Relaxed structures from a DFT study of interstitial H in amorphous In-Zn oxide (In:Zn = 1:5)

They can include metastable forms and reference structures, such as a clean host or a free molecule. Learned potentials proposed many of the starting structures, and made any amorphous part.

A periodic cell (HIn12O78Zn60, charge +1), relaxed in r2SCAN:
151
Lattice="12.2385 0 0 0 12.2385 0 0 0 12.2385" pbc="T T T"
Zn 7.608 3.353 0.039
Zn 6.144 6.459 0.05
O 9.261 10.086 0.055
O 2.097 1.689 0.198
O 11.345 3.062 0.153
Zn 10.203 4.82 0.33
O 11.871 8.69 0.321
Zn 0.815 6.514 0.44
Zn 1.014 0.138 0.463
Zn 6.342 0.22 0.675
Zn 4.14 2.039 0.723
Zn 0.919 3.144 0.716
O 1.931 4.85 0.734
In 10.065 1.564 0.936
O 6.441 2.116 0.912
O 11.392 12.083 1.072
O 8.978 3.66 1.418
O 4.485 0.205 1.506
Zn 3.814 10.63 1.515
O 11.432 5.922 1.559
Zn 0.964 9.219 1.623
O 6.809 10.728 1.703
Zn 10.856 7.841 1.842
O 1.863 10.975 1.818
In 4.001 7.195 1.937
O 1.897 7.518 1.88
Zn 8.694 10.11 1.898
O 8.941 8.105 1.976
O 5.999 6.242 2.06
O 4.242 3.066 2.462
Zn 2.662 4.19 2.508
Zn 7.367 2.07 2.598
O 0.979 3.207 2.735
Zn 5.579 4.426 2.671
H 1.743 11.336 2.707
O 9.085 1.19 2.806
O 4.373 9.106 2.76
Zn 7.559 7.143 2.924
Zn 11.16 11.257 2.864
Zn 11.846 4.585 2.952
O 11.776 9.355 2.988
Zn 8.891 4.489 3.068
Zn 4.413 1.119 3.249
O 3.501 5.737 3.515
Zn 1.626 6.698 3.649
In 6.101 10.369 3.632
O 9.36 10.658 3.657
O 7.053 3.757 3.786
O 6.318 0.851 3.87
O 11.693 0.538 4.042
Zn 1.008 1.705 3.955
O 10.425 3.883 4.129
Zn 10.325 2.008 4.195
O 8.693 6.078 4.17
O 7.067 8.572 4.178
O 2.823 0.897 4.33
Zn 8.344 0.015 4.382
O 0.242 5.699 4.507
Zn 3.625 9.034 4.61
Zn 0.204 9.033 4.756
O 4.424 10.842 4.835
O 1.952 8.142 4.927
Zn 6.258 2.31 5.11
Zn 10.569 5.997 5.087
In 9.116 9.124 5.115
Zn 4.369 5.128 5.281
Zn 2.551 11.495 5.282
O 10.902 7.965 5.526
O 0.745 10.742 5.542
O 7.211 11.053 5.5
O 4.671 3.24 5.644
O 9.526 0.956 5.69
O 1.153 2.554 5.707
In 7.779 4.826 5.683
Zn 3.042 2.342 5.806
Zn 0.953 4.484 5.825
Zn 6.267 7.839 5.827
In 11.218 11.946 6.02
O 6.032 5.913 6.136
Zn 5.503 11.72 6.245
O 4.331 8.183 6.293
O 2.782 5.2 6.444
Zn 2.546 7.123 6.524
O 7.476 2.925 6.551
O 9.513 5.449 6.734
O 7.915 8.415 6.752
O 9.931 10.409 6.773
O 3.007 11.067 7.232
O 5.21 1.015 7.345
Zn 11.798 7.958 7.28
Zn 8.759 1.559 7.35
O 0.079 4.164 7.523
In 7.889 10.515 7.537
Zn 1.135 10.82 7.561
O 0.109 0.299 7.695
Zn 0.595 2.236 7.721
Zn 5.895 2.841 7.72
Zn 8.958 7.075 7.756
O 1.22 7.112 7.911
Zn 3.391 0.541 8.007
Zn 10.386 4.253 7.974
In 4.215 9.371 8.026
O 2.651 2.303 8.067
Zn 3.281 4.209 8.053
O 5.798 10.689 8.058
Zn 5.812 6.166 8.212
O 0.131 9.531 8.416
O 8.032 0.135 8.623
O 9.899 2.492 8.607
O 5.123 4.421 8.566
O 10.481 7.708 8.732
Zn 10.427 9.727 8.818
O 7.605 6.439 8.992
In 0.755 5.42 9.099
O 5.216 7.826 9.168
In 5.905 0.229 9.375
O 8.376 9.63 9.415
O 6.55 2.233 9.603
Zn 1.166 8.418 9.609
Zn 12.142 0.107 9.732
Zn 7.089 8.234 9.736
O 2.905 9.252 9.656
O 0.402 2.004 9.849
O 2.408 4.458 9.827
O 11.076 4.971 9.761
O 3.748 0.332 9.956
Zn 8.48 2.118 9.96
O 10.686 11.162 10.139
In 2.47 2.194 10.344
Zn 11.038 3.078 10.383
Zn 5.571 3.725 10.37
Zn 8.323 5.384 10.384
Zn 10.921 6.876 10.446
O 0.68 6.905 10.728
In 8.656 11.37 10.693
Zn 4.067 8.157 10.83
Zn 2.933 10.944 10.767
O 9.053 3.725 10.962
O 1.06 11.327 11.071
O 6.54 11.518 11.183
O 4.069 3.178 11.408
O 6.657 4.876 11.459
Zn 3.225 4.996 11.54
O 8.869 1.016 11.584
O 9.464 6.494 11.631
O 6.847 8.178 11.731
Zn 11.296 10.413 11.888
O 4.115 9.82 12.014
O 4.132 6.681 12.082
Zn 8.791 8.182 12.208
Zn 6.077 9.881 12.194

A periodic cell (HIn12O78Zn60, charge +1), relaxed in HSE06:
151
Lattice="12.2385 0 0 0 12.2385 0 0 0 12.2385" pbc="T T T"
Zn 7.615 3.357 0.043
Zn 6.126 6.452 0.05
O 9.225 10.093 0.056
O 2.088 1.688 0.183
O 11.343 3.045 0.154
Zn 10.201 4.812 0.33
O 11.847 8.702 0.317
Zn 1.018 0.121 0.439
Zn 0.817 6.497 0.447
Zn 6.32 0.215 0.674
Zn 4.119 2.037 0.717
Zn 0.915 3.136 0.727
O 1.933 4.839 0.737
In 10.062 1.559 0.919
O 6.456 2.106 0.912
O 11.392 12.086 1.07
O 8.981 3.659 1.417
O 4.474 0.202 1.507
Zn 3.821 10.616 1.511
O 11.434 5.915 1.562
Zn 0.95 9.206 1.614
O 6.783 10.718 1.724
Zn 10.849 7.836 1.831
O 1.868 10.957 1.797
In 3.991 7.181 1.936
O 1.897 7.512 1.88
Zn 8.669 10.094 1.906
O 8.931 8.097 1.968
O 5.988 6.242 2.057
O 4.248 3.065 2.448
Zn 2.669 4.184 2.508
Zn 7.375 2.062 2.598
O 0.987 3.205 2.74
Zn 5.592 4.417 2.655
H 1.746 11.325 2.677
O 9.098 1.185 2.784
O 4.37 9.08 2.761
Zn 7.559 7.137 2.934
Zn 11.157 11.265 2.869
Zn 11.851 4.58 2.967
O 11.775 9.36 2.982
Zn 8.901 4.459 3.083
Zn 4.424 1.119 3.247
O 3.496 5.74 3.513
In 6.092 10.332 3.641
Zn 1.629 6.703 3.659
O 9.354 10.65 3.658
O 7.059 3.761 3.781
O 6.329 0.868 3.886
Zn 1.017 1.709 3.973
O 11.7 0.537 4.056
O 10.433 3.866 4.13
Zn 10.32 1.991 4.188
O 8.692 6.063 4.169
O 7.073 8.565 4.188
O 2.837 0.902 4.345
Zn 8.335 0.008 4.38
O 0.234 5.705 4.513
Zn 3.627 9.015 4.615
Zn 0.197 9.044 4.75
O 4.421 10.829 4.822
O 1.943 8.146 4.934
Zn 6.26 2.342 5.106
Zn 10.56 6.018 5.087
In 9.112 9.149 5.134
Zn 4.367 5.142 5.299
Zn 2.553 11.5 5.289
O 10.89 7.987 5.532
O 0.739 10.751 5.538
O 7.204 11.034 5.493
O 4.668 3.256 5.637
O 9.523 0.944 5.684
O 1.163 2.568 5.712
In 7.784 4.838 5.685
Zn 3.05 2.341 5.813
Zn 0.955 4.495 5.838
Zn 6.275 7.843 5.843
In 11.216 11.951 6.023
O 6.046 5.92 6.14
Zn 5.501 11.712 6.237
O 4.33 8.19 6.307
O 7.48 2.949 6.546
O 2.784 5.214 6.457
Zn 2.531 7.132 6.535
O 9.509 5.457 6.733
O 7.92 8.432 6.757
O 9.921 10.43 6.771
O 3.009 11.067 7.233
O 5.22 1.014 7.333
Zn 8.762 1.57 7.339
Zn 11.786 7.965 7.295
O 0.088 4.171 7.536
In 7.884 10.526 7.539
Zn 1.131 10.822 7.546
O 0.101 0.298 7.687
Zn 0.608 2.238 7.725
Zn 5.906 2.839 7.722
Zn 8.958 7.081 7.761
O 1.204 7.107 7.919
Zn 3.417 0.534 8.021
Zn 10.398 4.261 7.973
In 4.224 9.377 8.029
O 2.66 2.294 8.07
Zn 3.28 4.205 8.06
O 5.796 10.695 8.058
Zn 5.821 6.158 8.226
O 0.13 9.537 8.413
O 8.027 0.137 8.612
O 9.894 2.501 8.597
O 5.123 4.416 8.567
O 10.472 7.724 8.743
Zn 10.426 9.741 8.819
O 7.611 6.44 8.996
In 0.754 5.426 9.108
O 5.218 7.832 9.16
In 5.919 0.232 9.369
O 8.364 9.649 9.407
O 6.556 2.226 9.597
Zn 1.171 8.422 9.602
O 2.917 9.246 9.645
Zn 12.143 0.1 9.726
Zn 7.091 8.236 9.727
O 0.41 2.002 9.847
O 2.395 4.458 9.823
O 11.086 4.977 9.763
O 3.773 0.339 9.958
Zn 8.488 2.123 9.956
O 10.679 11.162 10.152
In 2.467 2.189 10.338
Zn 11.045 3.084 10.381
Zn 5.572 3.71 10.368
Zn 8.321 5.395 10.408
Zn 10.928 6.881 10.448
O 0.685 6.907 10.732
In 8.652 11.373 10.688
Zn 4.082 8.16 10.829
Zn 2.95 10.943 10.752
O 9.056 3.725 10.96
O 1.083 11.339 11.042
O 6.547 11.527 11.179
O 4.059 3.17 11.393
O 6.65 4.869 11.46
Zn 3.213 4.987 11.537
O 8.892 1.011 11.566
O 9.473 6.5 11.634
O 6.836 8.17 11.719
Zn 11.252 10.426 11.913
O 4.132 9.824 12.006
O 4.121 6.681 12.088
Zn 8.771 8.18 12.21
Zn 6.092 9.884 12.187

A periodic cell (HIn12O78Zn60, net moment 1 μB), relaxed in r2SCAN:
151
Lattice="12.2385 0 0 0 12.2385 0 0 0 12.2385" pbc="T T T"
Zn 7.631 3.344 0.022
Zn 6.05 9.894 0.015
O 11.363 3.09 0.103
Zn 6.147 6.468 0.055
O 9.356 10.068 0.052
O 2.091 1.696 0.205
Zn 10.238 4.844 0.31
O 11.984 8.709 0.329
Zn 0.838 6.637 0.432
Zn 1.071 0.116 0.585
Zn 6.331 0.224 0.684
Zn 0.944 3.202 0.652
O 1.908 4.93 0.653
In 10.093 1.592 0.904
Zn 4.102 2.05 0.854
O 6.481 2.116 0.918
O 11.385 12.104 1.059
O 9.012 3.69 1.388
O 4.5 0.191 1.54
O 11.434 5.979 1.525
Zn 3.654 10.65 1.496
Zn 1.021 9.321 1.674
O 6.894 10.751 1.692
Zn 10.889 7.889 1.816
O 1.915 7.58 1.933
Zn 8.755 10.121 1.884
In 4.03 7.246 1.986
O 8.963 8.113 1.958
O 1.787 11.083 1.995
O 6.045 6.269 2.061
O 4.239 3.247 2.39
Zn 2.686 4.346 2.429
O 4.488 9.166 2.54
Zn 7.389 2.064 2.597
Zn 5.656 4.441 2.584
O 0.991 3.371 2.657
O 9.138 1.217 2.784
Zn 11.135 11.267 2.82
Zn 11.87 4.724 2.946
Zn 7.633 7.096 2.907
O 11.744 9.347 2.977
Zn 8.942 4.438 3.079
Zn 4.458 0.577 3.452
In 6.093 10.135 3.522
O 3.474 5.838 3.567
Zn 1.697 6.851 3.748
O 9.379 10.686 3.662
O 7.082 3.776 3.775
H 2.536 10.156 3.821
O 6.414 0.884 3.912
Zn 1.007 1.948 3.886
O 11.83 0.547 3.999
Zn 1.564 11.579 3.985
O 10.511 3.881 4.115
O 2.728 0.898 4.242
Zn 10.376 2.002 4.152
O 8.732 6.036 4.166
O 7.121 8.476 4.208
Zn 8.291 0.012 4.359
O 0.264 5.803 4.533
O 4.637 11.048 4.681
Zn 0.082 8.95 4.756
Zn 6.211 2.384 5.064
Zn 10.565 6.006 5.1
O 1.901 8.257 5.11
Zn 4.35 5.114 5.247
In 9.047 9.19 5.162
Zn 3.317 9.689 5.223
O 0.532 10.729 5.437
O 7.323 10.963 5.538
O 9.533 0.981 5.64
O 10.807 7.963 5.566
Zn 3.042 2.217 5.746
O 1.171 2.643 5.67
O 4.63 3.235 5.676
In 7.766 4.851 5.69
Zn 0.987 4.565 5.839
Zn 6.223 7.858 5.864
In 11.16 11.97 6.05
O 6.006 5.923 6.148
Zn 5.627 11.72 6.211
O 4.329 8.323 6.311
O 7.464 2.94 6.538
O 2.814 5.236 6.472
Zn 2.625 7.152 6.576
O 9.51 5.447 6.745
O 7.88 8.409 6.803
O 9.926 10.421 6.833
O 3.102 10.858 7.1
O 5.237 0.974 7.33
Zn 8.744 1.577 7.314
Zn 11.831 7.947 7.261
Zn 1.214 10.819 7.329
O 0.107 4.168 7.523
O 0.176 0.286 7.647
In 7.904 10.507 7.608
Zn 0.641 2.236 7.682
Zn 5.889 2.806 7.713
Zn 8.974 7.089 7.761
Zn 3.398 0.399 7.864
O 1.23 7.085 7.911
O 2.689 2.206 7.995
Zn 3.305 4.124 8.006
Zn 10.414 4.249 7.96
O 5.829 10.69 8.101
Zn 5.825 6.133 8.239
In 4.271 9.354 8.154
O 0.2 9.571 8.305
O 8.056 0.159 8.631
O 9.923 2.477 8.566
O 5.133 4.389 8.575
O 10.51 7.737 8.718
Zn 10.496 9.751 8.779
O 7.619 6.437 8.995
In 0.795 5.399 9.118
O 5.223 7.777 9.232
In 5.901 0.221 9.388
Zn 1.149 8.425 9.546
O 8.392 9.614 9.466
O 6.548 2.218 9.603
Zn 12.188 0.093 9.691
O 2.89 9.211 9.709
O 0.435 1.994 9.808
O 2.447 4.398 9.796
O 11.095 4.961 9.751
Zn 7.099 8.219 9.771
O 3.714 0.268 9.856
Zn 8.492 2.081 9.923
O 10.72 11.159 10.108
In 2.509 2.125 10.324
Zn 11.054 3.057 10.346
Zn 5.57 3.697 10.39
Zn 8.323 5.365 10.378
Zn 10.928 6.866 10.415
O 0.679 6.923 10.693
In 8.689 11.349 10.721
Zn 2.899 10.933 10.767
O 9.045 3.698 10.92
Zn 4.034 8.151 10.909
O 1.05 11.358 11.12
O 6.56 11.521 11.195
O 4.079 3.115 11.426
O 6.656 4.875 11.463
Zn 3.261 4.957 11.521
O 8.913 1.01 11.557
O 9.47 6.496 11.601
O 6.851 8.198 11.76
Zn 11.391 10.424 11.858
O 4.108 9.876 11.985
O 4.139 6.662 12.12
Zn 8.8 8.185 12.197

A periodic cell (HIn12O78Zn60, net moment 1 μB), relaxed in HSE06:
151
Lattice="12.2385 0 0 0 12.2385 0 0 0 12.2385" pbc="T T T"
Zn 7.64 3.349 0.028
O 11.359 3.073 0.104
Zn 6.132 6.46 0.057
O 9.332 10.074 0.057
O 2.085 1.692 0.196
Zn 10.238 4.838 0.312
O 11.967 8.714 0.33
Zn 0.832 6.624 0.437
Zn 1.074 0.102 0.582
O 1.904 4.921 0.65
Zn 6.316 0.221 0.679
Zn 0.938 3.195 0.662
Zn 4.08 2.051 0.846
In 10.091 1.587 0.891
O 6.502 2.104 0.919
O 11.387 12.108 1.063
O 9.016 3.692 1.388
O 4.493 0.19 1.537
O 11.432 5.973 1.53
Zn 3.665 10.642 1.481
Zn 1.004 9.302 1.683
O 6.868 10.737 1.702
Zn 10.879 7.885 1.811
O 1.912 7.568 1.932
Zn 8.728 10.105 1.892
In 4.016 7.229 1.979
O 8.951 8.105 1.953
O 1.802 11.055 2.023
O 6.036 6.276 2.06
O 4.246 3.262 2.36
Zn 2.69 4.348 2.425
O 4.473 9.14 2.525
Zn 7.395 2.048 2.601
Zn 5.673 4.437 2.57
O 0.997 3.376 2.661
O 9.153 1.214 2.764
Zn 11.121 11.276 2.825
Zn 7.63 7.097 2.923
Zn 11.876 4.725 2.963
O 11.73 9.352 2.975
Zn 8.952 4.409 3.093
Zn 4.463 0.564 3.449
In 6.06 10.096 3.505
O 3.474 5.84 3.564
H 2.551 10.109 3.711
O 9.367 10.682 3.664
O 7.088 3.772 3.769
Zn 1.706 6.857 3.761
O 6.419 0.885 3.929
Zn 1.019 1.968 3.904
O 11.844 0.55 4.004
Zn 1.544 11.616 3.981
Zn 10.374 1.986 4.147
O 10.518 3.864 4.114
O 2.738 0.904 4.249
O 8.726 6.021 4.165
O 7.118 8.487 4.216
Zn 8.286 0.004 4.371
O 0.254 5.817 4.542
O 4.631 11.027 4.659
Zn 0.072 8.966 4.751
Zn 6.215 2.403 5.059
Zn 10.553 6.035 5.1
O 1.899 8.281 5.103
In 9.034 9.222 5.183
Zn 4.351 5.127 5.264
Zn 3.306 9.704 5.268
O 0.544 10.74 5.431
O 9.547 0.966 5.639
O 10.792 7.991 5.569
O 7.331 10.956 5.561
O 1.182 2.661 5.678
O 4.631 3.245 5.667
In 7.772 4.856 5.69
Zn 3.048 2.223 5.752
Zn 0.988 4.581 5.854
Zn 6.227 7.862 5.877
O 6.026 5.925 6.149
In 11.17 11.97 6.054
Zn 5.627 11.708 6.197
O 4.331 8.313 6.342
O 7.469 2.955 6.53
O 2.817 5.253 6.479
Zn 2.61 7.168 6.578
O 9.505 5.452 6.743
O 7.882 8.425 6.809
O 9.924 10.441 6.836
O 3.105 10.854 7.109
O 5.247 0.968 7.315
Zn 8.751 1.584 7.304
Zn 11.816 7.953 7.272
Zn 1.212 10.818 7.325
O 0.115 4.173 7.536
O 0.175 0.285 7.643
In 7.902 10.521 7.617
Zn 0.657 2.239 7.688
Zn 5.897 2.803 7.71
Zn 8.971 7.094 7.762
Zn 3.426 0.395 7.88
O 1.212 7.079 7.91
O 2.7 2.201 7.996
Zn 3.303 4.127 8.011
Zn 10.423 4.255 7.958
O 5.828 10.694 8.111
Zn 5.834 6.124 8.249
In 4.285 9.355 8.161
O 0.201 9.572 8.304
O 8.054 0.163 8.626
O 9.919 2.485 8.559
O 5.134 4.384 8.572
O 10.499 7.751 8.726
Zn 10.496 9.764 8.777
O 7.625 6.435 8.999
In 0.791 5.405 9.122
O 5.226 7.779 9.23
In 5.915 0.222 9.382
Zn 1.159 8.421 9.535
O 8.383 9.631 9.463
O 6.55 2.209 9.595
Zn 12.193 0.086 9.695
O 2.901 9.206 9.696
O 0.447 1.988 9.81
O 2.433 4.402 9.789
O 11.103 4.965 9.751
Zn 7.103 8.218 9.761
O 3.731 0.275 9.86
Zn 8.497 2.079 9.92
O 10.718 11.157 10.119
In 2.507 2.121 10.32
Zn 11.057 3.062 10.344
Zn 5.572 3.683 10.385
Zn 8.32 5.373 10.402
Zn 10.931 6.868 10.411
O 0.68 6.923 10.692
In 8.692 11.348 10.723
Zn 2.907 10.93 10.751
O 9.044 3.695 10.916
Zn 4.048 8.153 10.906
O 1.065 11.358 11.118
O 6.569 11.529 11.188
O 4.068 3.108 11.405
O 8.936 1.002 11.542
Zn 3.245 4.949 11.517
O 6.648 4.867 11.465
O 9.478 6.501 11.603
O 6.843 8.189 11.748
Zn 11.369 10.432 11.875
O 4.119 9.879 11.972
O 4.129 6.661 12.123
Zn 8.784 8.184 12.2
Zn 6.062 9.896 12.236

A periodic cell (HIn12O78Zn60, charge -1), relaxed in r2SCAN:
151
Lattice="12.2385 0 0 0 12.2385 0 0 0 12.2385" pbc="T T T"
Zn 7.622 3.369 0.027
O 9.386 10.051 0.048
O 11.349 3.097 0.112
Zn 6.133 6.477 0.061
Zn 6.027 9.883 0.095
O 2.084 1.709 0.189
Zn 10.242 4.86 0.324
O 12.008 8.708 0.338
Zn 1.063 0.121 0.546
Zn 0.832 6.65 0.457
Zn 6.363 0.242 0.665
Zn 0.934 3.198 0.671
O 1.895 4.934 0.679
In 10.088 1.585 0.908
Zn 4.1 2.048 0.862
O 6.467 2.139 0.909
O 11.373 12.106 1.046
O 8.994 3.732 1.387
Zn 3.643 10.661 1.443
O 4.528 0.193 1.531
O 11.43 5.983 1.545
Zn 1.047 9.337 1.69
O 6.964 10.804 1.691
Zn 10.901 7.905 1.828
Zn 8.813 10.144 1.887
O 1.795 11.111 1.892
In 4.02 7.243 1.994
O 1.916 7.584 1.975
O 8.968 8.121 1.966
O 6.042 6.268 2.066
O 4.671 9.163 2.288
O 4.222 3.263 2.388
Zn 2.658 4.346 2.464
Zn 7.367 2.093 2.592
Zn 5.636 4.452 2.601
O 0.983 3.333 2.678
O 9.106 1.246 2.766
Zn 11.198 11.297 2.842
Zn 7.622 7.118 2.911
Zn 11.87 4.701 2.956
O 11.754 9.362 2.974
Zn 8.914 4.482 3.072
Zn 4.501 0.535 3.454
In 6.11 10.136 3.478
O 3.473 5.845 3.587
O 9.408 10.704 3.667
O 7.068 3.798 3.788
Zn 1.69 6.88 3.815
H 2.582 9.947 3.811
O 6.44 0.91 3.92
Zn 1.003 1.853 3.879
Zn 1.81 11.41 3.95
O 11.725 0.623 3.986
Zn 10.328 2.043 4.148
O 10.465 3.917 4.12
O 2.75 0.87 4.216
O 8.71 6.063 4.179
O 7.115 8.491 4.217
Zn 8.298 0.021 4.346
O 0.251 5.767 4.531
O 4.715 11.052 4.665
Zn 0.079 8.986 4.763
Zn 6.224 2.393 5.082
Zn 10.562 6.015 5.095
In 9.045 9.22 5.175
Zn 4.348 5.121 5.266
O 1.781 8.176 5.257
Zn 3.289 9.7 5.274
O 0.522 10.788 5.386
O 9.504 1.007 5.648
O 10.788 7.971 5.563
O 7.387 10.973 5.569
Zn 3.052 2.212 5.694
O 1.186 2.618 5.655
O 4.631 3.235 5.677
In 7.765 4.865 5.698
Zn 0.982 4.54 5.834
Zn 6.218 7.874 5.873
In 11.156 12.004 6.006
O 6.003 5.931 6.16
Zn 5.668 11.72 6.198
O 4.32 8.302 6.322
O 2.809 5.205 6.486
O 7.458 2.961 6.56
Zn 2.615 7.118 6.631
O 9.51 5.451 6.751
O 7.878 8.414 6.81
O 9.946 10.443 6.845
O 3.099 10.858 7.09
Zn 11.862 7.927 7.234
O 5.252 0.967 7.327
Zn 8.729 1.572 7.324
Zn 1.196 10.822 7.275
O 0.099 4.145 7.523
O 0.164 0.29 7.634
In 7.92 10.512 7.625
Zn 0.649 2.225 7.669
Zn 5.883 2.8 7.73
Zn 3.408 0.401 7.844
Zn 8.982 7.102 7.762
O 2.688 2.199 8.011
Zn 3.302 4.107 8.016
Zn 10.405 4.235 7.952
O 1.216 7.037 7.965
O 5.833 10.682 8.102
Zn 5.828 6.134 8.247
In 4.271 9.35 8.151
O 0.226 9.554 8.277
O 9.907 2.472 8.576
O 5.13 4.391 8.583
O 8.05 0.163 8.654
O 10.526 7.744 8.707
Zn 10.529 9.76 8.749
O 7.626 6.442 8.997
In 0.776 5.36 9.144
O 5.224 7.774 9.24
In 5.893 0.203 9.4
Zn 1.139 8.396 9.543
O 8.392 9.603 9.473
O 6.528 2.209 9.617
Zn 12.172 0.099 9.662
O 11.066 4.956 9.748
O 2.876 9.19 9.686
O 3.71 0.267 9.84
O 0.419 2.005 9.807
O 2.443 4.385 9.812
Zn 7.092 8.223 9.784
Zn 8.473 2.06 9.933
O 10.712 11.154 10.094
In 2.501 2.121 10.322
Zn 11.031 3.05 10.351
Zn 5.564 3.7 10.4
Zn 8.329 5.363 10.374
Zn 10.922 6.872 10.405
O 0.665 6.902 10.715
Zn 2.873 10.929 10.726
In 8.688 11.328 10.733
O 9.026 3.685 10.916
Zn 4.032 8.163 10.911
O 1.032 11.371 11.067
O 6.562 11.501 11.201
O 4.077 3.117 11.435
Zn 3.248 4.95 11.544
O 6.65 4.895 11.453
O 8.896 0.996 11.57
O 9.472 6.495 11.601
O 6.848 8.204 11.774
Zn 11.411 10.42 11.844
O 4.106 9.911 11.914
O 4.122 6.665 12.121
Zn 8.795 8.18 12.209

A periodic cell (HIn12O78Zn60, charge -1), relaxed in HSE06:
151
Lattice="12.2385 0 0 0 12.2385 0 0 0 12.2385" pbc="T T T"
Zn 7.629 3.371 0.029
O 11.342 3.083 0.117
Zn 6.118 6.47 0.064
Zn 6.041 9.889 0.052
O 9.361 10.058 0.052
O 2.077 1.708 0.178
Zn 10.236 4.857 0.329
O 11.991 8.713 0.338
Zn 1.068 0.105 0.537
Zn 0.822 6.64 0.462
Zn 6.343 0.235 0.665
Zn 0.927 3.192 0.679
O 1.889 4.926 0.677
In 10.089 1.576 0.892
Zn 4.079 2.046 0.856
O 6.488 2.125 0.91
O 11.372 12.108 1.045
O 8.988 3.742 1.386
Zn 3.639 10.652 1.433
O 4.52 0.19 1.534
O 11.426 5.977 1.551
Zn 1.032 9.326 1.694
O 6.933 10.779 1.689
Zn 10.893 7.903 1.824
Zn 8.785 10.128 1.894
O 1.792 11.097 1.887
In 4 7.224 1.984
O 1.907 7.574 1.976
O 8.957 8.114 1.958
O 6.032 6.277 2.065
O 4.623 9.135 2.298
O 4.229 3.278 2.357
Zn 2.661 4.344 2.46
Zn 7.379 2.083 2.593
Zn 5.652 4.45 2.584
O 9.125 1.247 2.745
O 0.988 3.333 2.681
Zn 11.188 11.305 2.846
Zn 7.62 7.121 2.926
Zn 11.872 4.697 2.969
O 11.743 9.366 2.974
Zn 8.921 4.457 3.086
In 6.069 10.088 3.445
Zn 4.515 0.516 3.459
O 3.469 5.846 3.582
O 9.394 10.701 3.667
O 7.071 3.798 3.781
Zn 1.69 6.878 3.822
H 2.582 9.951 3.818
O 6.453 0.915 3.934
Zn 1.016 1.861 3.893
Zn 1.804 11.419 3.947
O 11.742 0.619 3.994
Zn 10.334 2.027 4.141
O 10.47 3.901 4.119
O 2.763 0.869 4.223
O 8.703 6.052 4.18
O 7.114 8.507 4.224
Zn 8.295 0.017 4.358
O 0.238 5.772 4.54
O 4.742 11.038 4.656
Zn 0.067 8.997 4.761
Zn 6.228 2.414 5.074
Zn 10.549 6.04 5.095
In 9.033 9.255 5.199
Zn 4.348 5.132 5.279
O 1.765 8.175 5.26
Zn 3.289 9.703 5.288
O 0.512 10.794 5.388
O 9.519 0.999 5.647
O 10.771 7.995 5.569
O 7.415 10.979 5.609
Zn 3.058 2.215 5.696
O 1.196 2.631 5.66
O 4.631 3.245 5.664
In 7.769 4.873 5.699
Zn 0.982 4.549 5.847
Zn 6.223 7.881 5.883
In 11.162 12.007 6.014
O 6.018 5.937 6.157
Zn 5.687 11.711 6.192
O 4.318 8.306 6.336
O 2.812 5.218 6.494
O 7.463 2.977 6.551
Zn 2.598 7.127 6.637
O 9.504 5.454 6.748
O 7.88 8.429 6.817
O 9.948 10.459 6.855
O 3.101 10.857 7.098
Zn 11.852 7.935 7.245
O 5.263 0.965 7.314
Zn 8.737 1.581 7.313
Zn 1.194 10.82 7.268
O 0.108 4.147 7.535
O 0.163 0.288 7.631
In 7.925 10.524 7.643
Zn 0.664 2.225 7.675
Zn 5.894 2.797 7.727
Zn 8.982 7.107 7.762
Zn 3.435 0.396 7.86
Zn 10.415 4.241 7.95
O 2.698 2.192 8.013
Zn 3.3 4.107 8.021
O 1.201 7.03 7.969
O 5.834 10.687 8.114
In 4.282 9.357 8.15
Zn 5.837 6.125 8.252
O 0.232 9.554 8.279
O 9.903 2.481 8.567
O 5.13 4.386 8.578
O 8.05 0.17 8.652
O 10.518 7.756 8.713
Zn 10.537 9.771 8.748
O 7.631 6.438 8.996
In 0.774 5.364 9.149
O 5.226 7.779 9.226
In 5.907 0.208 9.394
Zn 1.152 8.392 9.536
O 8.383 9.617 9.477
O 6.531 2.203 9.609
Zn 12.178 0.093 9.663
O 11.075 4.959 9.748
O 2.89 9.187 9.674
O 3.73 0.275 9.846
O 0.428 2.001 9.81
O 2.43 4.386 9.806
Zn 7.095 8.218 9.77
Zn 8.48 2.06 9.928
O 10.711 11.152 10.105
In 2.499 2.118 10.318
Zn 11.033 3.055 10.35
Zn 5.563 3.688 10.394
Zn 8.324 5.371 10.397
Zn 10.927 6.873 10.402
O 0.668 6.902 10.715
Zn 2.884 10.927 10.71
In 8.694 11.33 10.735
O 9.027 3.683 10.911
Zn 4.047 8.163 10.903
O 1.047 11.372 11.058
O 6.573 11.516 11.192
O 4.066 3.11 11.416
Zn 3.231 4.94 11.541
O 6.642 4.887 11.454
O 8.922 0.991 11.553
O 9.478 6.502 11.6
O 6.839 8.193 11.757
O 4.117 9.911 11.906
Zn 11.39 10.428 11.862
O 4.113 6.662 12.119
Zn 8.779 8.181 12.209
